Relaxed structures: Fe(110) on La-ended La2SiO5(010) (X1 oxyorthosilicate structure)

The metal film is strained to fit the substrate, and the learned potential PET-MAD placed it. DFT then relaxed the substrate's upper half and the film's two nearest planes, with the rest of the film rigid.

The substrate's slab alone (16 La, 40 O and 8 Si atoms), relaxed in r2SCAN+rVV10:
64
Lattice="7.0313 0 0 2.9526 8.806 0 0 0 33.1462" pbc="T T F"
O 2.617 0.568 5.5
O 3.69 7.233 5.8
O 7.977 7.459 6.141
Si 4.414 8.622 6.276
O 2.102 5.086 6.354
La 6.723 4.484 6.644
Si 2.289 6.706 6.583
O 7.289 0.803 6.786
La 4.588 0.858 6.802
O 4.977 3.192 6.811
O 5.32 8.224 7.728
O 2.571 6.842 8.183
La 3.194 4.381 8.369
O 5.388 5.584 8.367
O 7.787 3.578 8.479
O 3.207 1.915 8.947
Si 5.433 7.104 8.93
La 0.941 1.282 8.968
O 5.58 0.983 9.232
O 6.78 7.083 9.864
O 4.339 7.59 10.015
Si 4.402 1.766 10.079
O 4.752 3.325 10.448
La 6.888 4.609 10.467
O 2.148 5.282 10.501
La 9.002 7.651 10.564
O 0.614 0.857 11.379
O 4.041 0.889 11.376
La 5.482 7.832 12.122
O 8.11 3.354 12.268
La 3.38 4.519 12.341
O 5.646 5.406 12.32
Si 0.895 1.774 12.667
O 3.283 6.984 12.775
O 7.831 7.571 12.915
O 2.147 1.179 13.518
O 6.706 1.792 13.766
Si 9.061 7.005 13.836
O 4.338 3.321 14.171
La 4.503 0.957 14.342
La 6.569 4.299 14.269
O 1.845 5.434 14.259
O 5.835 7.912 15.052
O 9.223 7.978 15.122
La 0.997 0.975 15.729
O 5.125 5.47 15.907
O 7.823 3.319 16.047
La 3.049 4.144 16.075
Si 5.516 6.99 16.335
O 3.269 1.676 16.451
O 5.813 1.266 16.901
O 4.33 7.793 17.196
O 6.694 6.799 17.457
Si 4.403 1.666 17.665
O 2.128 5.362 17.801
La 8.902 7.662 17.831
O 4.443 3.22 18.178
La 6.877 4.27 18.257
O 4.141 0.523 18.777
La 5.297 7.689 19.445
O 5.493 5.557 19.736
O 3.088 7.181 19.732
O 1.265 3.601 19.755
La 3.172 4.736 19.773

The strained film alone (44 Fe atoms), relaxed in r2SCAN+rVV10:
44
Lattice="7.0313 0 0 2.9526 8.806 0 0 0 33.1462" pbc="T T F"
Fe 6.345 0.76 21.826
Fe 4.057 1.56 21.826
Fe 1.769 2.361 21.826
Fe 6.511 3.162 21.826
Fe 4.223 3.962 21.826
Fe 1.935 4.763 21.826
Fe 6.678 5.563 21.826
Fe 4.389 6.364 21.826
Fe 9.132 7.164 21.826
Fe 6.844 7.965 21.826
Fe 4.555 8.765 21.826
Fe 2.829 0.761 23.822
Fe 0.541 1.562 23.822
Fe 5.284 2.363 23.822
Fe 2.995 3.163 23.822
Fe 7.738 3.964 23.822
Fe 5.45 4.764 23.822
Fe 3.161 5.565 23.822
Fe 7.904 6.365 23.822
Fe 5.616 7.166 23.822
Fe 3.327 7.966 23.822
Fe 8.07 8.767 23.822
Fe 6.336 0.775 25.855
Fe 4.048 1.575 25.855
Fe 1.76 2.376 25.855
Fe 6.503 3.176 25.855
Fe 4.214 3.977 25.855
Fe 1.926 4.777 25.855
Fe 6.669 5.578 25.855
Fe 4.38 6.378 25.855
Fe 9.123 7.179 25.855
Fe 6.835 7.979 25.855
Fe 4.546 8.78 25.855
Fe 2.821 0.775 27.874
Fe 0.532 1.575 27.874
Fe 5.275 2.376 27.874
Fe 2.987 3.176 27.874
Fe 7.73 3.977 27.874
Fe 5.441 4.777 27.874
Fe 3.153 5.578 27.874
Fe 7.896 6.378 27.874
Fe 5.607 7.179 27.874
Fe 3.319 7.98 27.874
Fe 8.062 8.78 27.874
